Relaxed structures: I-43d Cu15Si4(110) on P63/mcm Zr5Ge3(10-10)

2 cells of Cu15Si4(110) on 3 of Zr5Ge3(10-10), with [001] along [1-213]; the film is strained by +2.9% and +1.0% in the plane and −1.4% along its normal. The learned potential PET-MAD placed the film on the substrate, for up to three pairs of terminations. DFT then relaxed up to 6 Å on each side of the interface, with the rest of the substrate held and the rest of the film rigid, and the same atoms of each slab alone.

The interface (120 Cu, 36 Ge, 32 Si and 60 Zr atoms), relaxed in r2SCAN+rVV10:
248
Lattice="5.5944 8.0616 0 -11.1887 8.0616 0 0 0 40.32" pbc="T T F"
Zr 1.394 2.218 7.139
Ge -1.399 3.056 7.106
Ge -4.194 5.006 7.106
Ge 1.401 5.006 7.106
Zr -6.996 5.842 7.14
Zr -1.402 5.842 7.14
Zr -4.2 10.279 7.139
Zr 1.394 10.279 7.139
Ge -6.994 11.118 7.106
Ge -1.399 11.118 7.106
Ge -4.194 13.067 7.106
Zr -6.996 13.904 7.14
Zr -9.791 7.061 8.829
Zr -4.196 7.061 8.829
Zr 1.398 7.061 8.829
Zr -6.993 9.061 8.828
Zr -1.399 9.061 8.828
Zr 4.196 9.061 8.828
Zr -5.595 4.031 9.433
Zr -2.797 4.029 9.434
Zr 0 4.031 9.433
Zr 2.797 4.029 9.434
Zr -5.595 12.093 9.433
Zr -2.797 12.091 9.434
Ge -6.992 6.497 9.767
Ge -1.397 6.497 9.767
Ge 4.197 6.497 9.767
Ge -9.79 9.625 9.767
Ge -4.195 9.625 9.767
Ge 1.399 9.625 9.767
Ge -1.397 2.457 11.344
Ge -4.194 5.602 11.346
Ge 1.401 5.602 11.346
Ge -6.991 10.519 11.344
Ge -1.397 10.519 11.344
Ge -4.194 13.664 11.346
Zr 0 0 11.727
Zr -8.392 8.062 11.727
Zr -5.594 8.062 11.727
Zr -2.797 8.062 11.727
Zr 0 8.062 11.727
Zr 2.797 8.062 11.727
Zr 1.399 3.007 12.281
Zr -6.993 5.054 12.281
Zr -1.399 5.054 12.281
Zr -4.196 11.069 12.281
Zr 1.399 11.069 12.281
Zr -6.993 13.116 12.281
Zr -1.399 1.984 14.054
Zr -4.196 6.078 14.054
Zr 1.399 6.078 14.054
Ge -6.993 7.157 14.054
Ge -1.399 7.157 14.054
Ge 4.196 7.157 14.054
Ge -9.79 8.966 14.054
Ge -4.196 8.966 14.054
Ge 1.399 8.966 14.054
Zr -6.993 10.045 14.054
Zr -1.399 10.045 14.054
Zr -4.196 14.14 14.054
Zr -6.989 13.032 15.738
Zr 1.396 3.034 15.8
Zr -4.196 3.051 15.779
Zr -1.387 5.048 15.804
Zr -6.978 5.081 15.82
Zr -4.194 11.03 15.849
Zr 2.78 8.07 16.321
Zr -5.608 16.096 16.337
Zr -8.397 8.066 16.398
Zr -2.771 8.071 16.421
Zr 0.008 8.06 16.373
Zr -5.58 8.054 16.479
Ge -1.407 10.603 16.706
Ge -4.158 13.594 16.714
Ge -1.351 2.498 16.759
Ge -4.131 5.622 16.762
Ge 1.38 5.595 16.829
Ge -6.996 10.476 16.79
Ge 4.078 6.422 18.1
Ge 1.482 9.658 18.181
Ge -7.048 6.502 18.349
Ge -1.363 6.514 18.338
Ge -9.851 9.631 18.251
Ge -4.176 9.569 18.456
Zr -5.612 12.068 18.629
Zr -2.744 4.04 18.746
Zr -5.538 4.107 18.671
Zr -8.421 12.023 18.727
Zr -2.826 12.047 18.94
Zr -0.004 4.047 19.031
Zr 4.152 8.98 19.102
Zr -1.156 9.25 19.069
Zr -4.406 15.012 19.063
Zr -4.178 6.905 19.443
Zr 1.468 7.125 19.408
Zr -7.077 9.063 19.522
Si -6.928 13.884 20.45
Cu 1.305 10.193 20.498
Cu 0.706 1.647 20.593
Cu -7.613 6.122 20.712
Cu -4.73 10.604 20.75
Cu -2.957 9.059 20.866
Si -1.183 7.455 20.993
Cu -1.742 2.779 21.051
Cu -6.818 11.675 21.095
Cu -0.824 12.081 21.12
Si -4.086 4.496 21.219
Cu 2.19 4.509 21.241
Cu -4.482 13.123 21.229
Si -9.136 7.853 21.258
Cu -1.88 5.138 21.497
Cu 0.362 5.899 21.538
Si 3.034 8.626 21.493
Si -5.231 8.362 21.558
Cu -5.847 15.46 21.686
Si -2.825 11.393 21.904
Si 0.241 3.508 22.006
Cu -8.615 10.123 22.031
Cu -0.882 9.836 22.058
Cu -3.297 7.013 22.167
Cu 0.921 8.181 22.223
Cu -5.563 6.088 22.308
Cu 2.968 6.452 22.5
Cu -7.323 7.921 22.545
Cu -3.467 2.585 22.797
Cu -6.113 10.276 22.845
Cu -0.721 1.393 22.915
Cu -3.623 9.435 23.122
Cu -6.006 13.32 23.314
Cu -2.223 13.401 23.252
Cu -1.208 7.703 23.369
Cu -9.695 8.073 23.439
Cu 0.043 11.891 23.368
Cu -7.953 11.953 23.451
Cu 1.024 5.062 23.636
Cu -3.403 4.987 23.683
Cu -1.262 3.646 23.872
Cu -4.156 11.795 23.867
Cu -5.521 8.198 24.026
Cu 2.745 8.529 23.978
Si 0.376 9.588 24.222
Cu 1.042 2.559 24.258
Si -7.935 9.606 24.317
Cu -1.885 10.718 24.304
Cu 4.911 7.392 24.496
Cu -3.338 7.349 24.669
Si -5.59 5.848 24.797
Si -1.37 5.834 24.812
Si -4.188 14.014 24.775
Si 2.904 5.892 24.86
Cu 0.776 7.267 24.966
Cu -7.668 7.266 25.058
Cu -3.201 2.648 25.281
Cu -5.987 10.695 25.288
Si -0.998 1.559 25.397
Si -3.823 9.602 25.45
Cu -1.341 8.445 25.696
Cu -9.786 8.431 25.75
Cu -8.318 11.609 25.804
Cu 0.101 11.604 25.764
Cu -2.072 12.954 25.776
Cu 0.713 4.968 25.941
Cu -3.444 5.477 26.176
Cu -6.242 13.539 26.176
Cu -5.426 7.781 26.328
Cu 2.965 7.781 26.328
Cu -1.428 3.881 26.489
Cu -4.225 11.943 26.489
Cu -7.66 9.4 26.637
Cu 0.732 9.4 26.637
Cu 0.728 2.469 26.798
Cu -2.07 10.53 26.798
Cu -1.223 6.289 27.135
Cu -4.02 14.35 27.135
Cu -5.631 5.384 27.319
Cu 2.761 5.384 27.319
Cu -3.174 7.991 27.329
Cu 5.218 7.991 27.329
Cu -2.069 1.764 27.644
Si -3.765 3.512 27.561
Cu -4.866 9.826 27.644
Si -6.562 11.573 27.561
Cu -7.359 7.102 27.829
Cu 1.033 7.102 27.829
Si -9.362 8.598 28.143
Si -0.97 8.598 28.143
Si 0.428 4.568 28.174
Si -2.369 12.629 28.174
Cu -8.753 11.111 28.463
Cu -0.362 11.111 28.463
Cu -3.472 5.763 28.652
Si -5.157 7.548 28.698
Si 3.234 7.548 28.698
Cu -6.27 13.824 28.652
Cu -1.79 3.914 28.992
Cu -6.976 9.447 29.013
Cu 1.416 9.447 29.013
Cu -4.588 11.975 28.992
Cu 0.211 2.26 29.26
Cu -2.586 10.322 29.26
Cu -0.679 6.517 29.504
Cu -3.477 14.578 29.504
Cu -6.188 5.266 29.709
Cu 2.204 5.266 29.709
Cu -2.772 7.898 29.755
Cu -5.569 15.959 29.755
Cu -4.049 3.695 29.986
Cu -6.847 11.756 29.986
Cu -4.792 9.443 30.143
Cu 3.6 9.443 30.143
Cu -9.005 8.97 30.386
Cu -0.614 8.97 30.386
Cu 0.02 4.405 30.537
Cu -6.881 7.516 30.475
Cu 1.51 7.516 30.475
Cu -2.777 12.467 30.537
Si -2.384 5.531 30.832
Si -5.181 13.592 30.832
Cu -4.545 6.661 30.868
Cu 3.846 6.661 30.868
Cu 2.097 3.218 31.364
Cu -0.7 11.28 31.364
Si 0.043 1.941 31.683
Cu -2.087 3.295 31.735
Si -6.926 9.926 31.663
Si 1.466 9.926 31.663
Si -2.754 10.002 31.683
Cu -4.884 11.356 31.735
Cu -8.758 6.564 32.026
Cu -0.366 6.564 32.026
Si -6.516 5.554 32.143
Si 1.876 5.554 32.143
Cu -4.341 4.389 32.272
Cu -2.606 7.678 32.252
Cu -7.138 12.45 32.272
Cu -5.403 15.739 32.252
Cu -4.74 8.97 32.523
Cu 3.652 8.97 32.523
Cu -8.993 9.079 32.715
Cu -0.602 9.079 32.715
Cu 0.035 4.125 32.858
Cu -6.833 7.829 32.894
Cu 1.559 7.829 32.894
Cu -2.762 12.186 32.858
Cu -2.257 5.39 33.135
Cu -5.054 13.451 33.135
Cu -4.648 6.612 33.269
Cu 3.744 6.612 33.269

The strained slab of I-43d Cu15Si4(110) alone (120 Cu and 32 Si atoms), relaxed in r2SCAN+rVV10:
152
Lattice="5.5944 8.0616 0 -11.1887 8.0616 0 0 0 25.6" pbc="T T F"
Cu 1.451 10.279 6.546
Cu 0.004 1.211 6.566
Cu -2.789 9.274 6.572
Cu -6.944 10.284 6.551
Cu 2.422 4.047 6.692
Si -9.418 7.632 6.73
Si -1.024 7.634 6.734
Cu -0.372 12.104 6.686
Cu -7.765 5.856 6.837
Cu 0.627 5.86 6.846
Cu -1.807 2.954 7.088
Cu -4.6 11.019 7.081
Si -3.744 4.538 7.195
Si -5.121 8.629 7.223
Si 3.273 8.627 7.227
Si -6.54 12.598 7.198
Cu -3.251 7.058 7.571
Cu -6.049 15.118 7.567
Si 0.369 3.506 7.708
Si -2.425 11.57 7.712
Cu -9.129 9.836 7.827
Cu -0.732 9.839 7.828
Cu -1.532 5.353 7.883
Cu -7.34 8.109 7.869
Cu 1.053 8.111 7.879
Cu -4.329 13.415 7.877
Cu -5.512 6.251 8.032
Cu 2.882 6.251 8.043
Cu -3.494 2.517 8.801
Cu -6.272 10.568 8.802
Cu -0.632 1.287 8.862
Cu -3.449 9.355 8.862
Cu -9.534 7.688 9.11
Cu -1.15 7.693 9.112
Cu -8.389 11.954 9.069
Cu -0.017 11.964 9.07
Cu 0.692 5.41 9.244
Cu -2.111 13.494 9.239
Cu -3.446 4.949 9.536
Cu -6.234 13.007 9.538
Cu -1.249 3.594 9.693
Cu -5.629 8.324 9.684
Cu 2.771 8.337 9.684
Cu -4.037 11.662 9.695
Si -8.008 9.524 10.021
Si 0.382 9.523 10.024
Cu 1.009 2.629 10.096
Cu -1.79 10.676 10.096
Cu -3.438 7.308 10.308
Cu 4.954 7.305 10.307
Si -1.398 5.844 10.582
Si -5.575 5.885 10.551
Si 2.818 5.883 10.552
Si -4.195 13.908 10.585
Cu -7.63 7.279 10.94
Cu 0.766 7.278 10.928
Si -0.962 1.49 11.198
Cu -3.123 2.506 11.162
Si -3.759 9.552 11.2
Cu -5.92 10.568 11.163
Cu -9.797 8.426 11.419
Cu -1.401 8.421 11.423
Cu -8.198 11.616 11.492
Cu 0.195 11.616 11.489
Cu 0.769 4.873 11.617
Cu -2.027 12.93 11.611
Cu -3.423 5.469 11.943
Cu -6.221 13.53 11.943
Cu -5.406 7.772 12.095
Cu 2.986 7.772 12.095
Cu -1.407 3.872 12.256
Cu -4.204 11.934 12.256
Cu -7.639 9.392 12.404
Cu 0.752 9.392 12.404
Cu 0.749 2.46 12.565
Cu -2.049 10.522 12.565
Cu -1.202 6.28 12.903
Cu -3.999 14.342 12.903
Cu -5.61 5.375 13.086
Cu 2.782 5.375 13.086
Cu -3.153 7.983 13.097
Cu 5.239 7.983 13.097
Si -3.744 3.503 13.328
Si -6.541 11.565 13.328
Cu -2.048 1.756 13.411
Cu -4.845 9.817 13.411
Cu -7.338 7.093 13.597
Cu 1.054 7.093 13.597
Si 0.449 4.559 13.941
Si -9.341 8.589 13.911
Si -0.95 8.589 13.911
Si -2.348 12.62 13.941
Cu -8.732 11.102 14.23
Cu -0.341 11.102 14.23
Cu -3.451 5.754 14.42
Cu -6.249 13.816 14.42
Si -5.136 7.54 14.466
Si 3.255 7.54 14.466
Cu -1.77 3.905 14.76
Cu -6.955 9.438 14.78
Cu 1.437 9.438 14.78
Cu -4.567 11.966 14.76
Cu 0.232 2.251 15.027
Cu -2.565 10.313 15.027
Cu -0.659 6.508 15.272
Cu -3.456 14.569 15.272
Cu -6.167 5.257 15.476
Cu 2.225 5.257 15.476
Cu -2.751 7.889 15.523
Cu -5.548 15.951 15.523
Cu -4.029 3.686 15.753
Cu -6.826 11.748 15.753
Cu -4.771 9.434 15.911
Cu 3.621 9.434 15.911
Cu -6.86 7.508 16.243
Cu 1.531 7.508 16.243
Cu -8.984 8.962 16.153
Cu -0.593 8.962 16.153
Cu 0.041 4.397 16.304
Cu -2.756 12.458 16.304
Si -2.363 5.522 16.6
Cu -4.524 6.652 16.636
Cu 3.867 6.653 16.636
Si -5.16 13.583 16.6
Cu 2.118 3.209 17.131
Cu -0.679 11.271 17.131
Si -6.905 9.917 17.431
Si 1.487 9.917 17.431
Si 0.064 1.932 17.451
Cu -2.066 3.286 17.502
Si -2.733 9.994 17.451
Cu -4.863 11.348 17.502
Cu -8.737 6.555 17.793
Cu -0.346 6.555 17.793
Si -6.495 5.545 17.91
Si 1.897 5.545 17.91
Cu -4.32 4.38 18.039
Cu -2.585 7.669 18.02
Cu -7.117 12.442 18.039
Cu -5.382 15.731 18.02
Cu -4.719 8.961 18.29
Cu 3.673 8.961 18.29
Cu -8.972 9.07 18.482
Cu -0.581 9.07 18.482
Cu 0.056 4.116 18.626
Cu -2.741 12.178 18.626
Cu -6.812 7.82 18.662
Cu 1.58 7.82 18.662
Cu -2.236 5.381 18.903
Cu -5.033 13.443 18.903
Cu -4.627 6.603 19.036
Cu 3.765 6.603 19.036
